Relaxed crystal structures

Rb2LiDyBr6 (Fm-3m), relaxed in PBE:
{"group": "Fm-3m", "cell": {"a": 11.091}, "sites": [["Rb", "8c", 0.25, 0.25, 0.25], ["Li", "4a", 0, 0, 0], ["Dy", "4b", 0.5, 0.5, 0.5], ["Br", "24e", 0.2484, 0, 0]]}

RbLi4F5 (Amm2), relaxed in PBE:
{"group": "Amm2", "cell": {"a": 3.294, "b": 15.239, "c": 4.875}, "sites": [["Rb", "2b", 0.5, 0, 0.402], ["F", "2a", 0, 0, 0.879], ["Li", "4d", 0, 0.1246, -0.0867], ["F", "4d", 0, 0.1504, 0.2934], ["F", "4e", 0.5, 0.1781, 0.7907], ["Li", "4e", 0.5, 0.2038, 0.4081]]}

RbLi3BeO3 (Cmcm), relaxed in PBE:
{"group": "Cmcm", "cell": {"a": 3.612, "b": 9.76, "c": 9.796}, "sites": [["Rb", "4a", 0, 0, 0], ["Be", "4c", 0, 0.6055, 0.25], ["O", "4c", 0, 0.4423, 0.25], ["O", "8f", 0, 0.6973, 0.1155], ["Li", "4c", 0, 0.8465, 0.25], ["Li", "8f", 0, 0.278, 0.091]]}

Rb2Li8Be2O7 (Cm), relaxed in PBE:
{"group": "Cm", "cell": {"a": 10.198, "b": 3.495, "c": 12.831, "beta": 107.16}, "sites": [["Rb", "2a", 0.411, 0, 0.327], ["Rb", "2a", 0.5899, 0, 0.8234], ["Be", "2a", 1.0555, 0, 0.1807], ["Be", "2a", 0.9233, 0, 0.5934], ["O", "2a", 0.141, 0, 0.0958], ["O", "2a", 0.1262, 0, 0.3064], ["O", "2a", 0.8964, 0, 0.1297], ["O", "2a", 0.3588, 0, 0.9038], ["O", "2a", 0.8651, 0, 0.6964], ["O", "2a", 0.7979, 0, 0.4856], ["O", "2a", 0.0834, 0, 0.6035], ["Li", "2a", 0.6598, 0, 0.5882], ["Li", "2a", 0.2847, 0, 0.7003], ["Li", "2a", 0.8544, 0, 0.8357], ["Li", "2a", 0.9575, 0, 1.0049], ["Li", "2a", 0.3269, 0, 0.0576], ["Li", "2a", 0.7078, 0, 0.1111], ["Li", "2a", 0.6861, 0, 0.3443], ["Li", "2a", 0.2172, 0, 0.4673]]}

RbLi5O2F2 (C222), relaxed in PBE:
{"group": "C222", "cell": {"a": 4.723, "b": 20.424, "c": 4.72}, "sites": [["Rb", "4k", 0.25, 0.25, 0.2398], ["Li", "2a", 0, 0, 0], ["Li", "2b", 0, 0.5, 0], ["Li", "2c", 0.5, 0, 0.5], ["Li", "2d", 0, 0, 0.5], ["Li", "4g", 0, 0.6074, 0], ["Li", "4h", 0, 0.1078, 0.5], ["Li", "4h", 0, 0.608, 0.5], ["O", "8l", 0.2641, 0.0567, 0.2638], ["F", "8l", 0.2756, 0.1677, 0.7223]]}
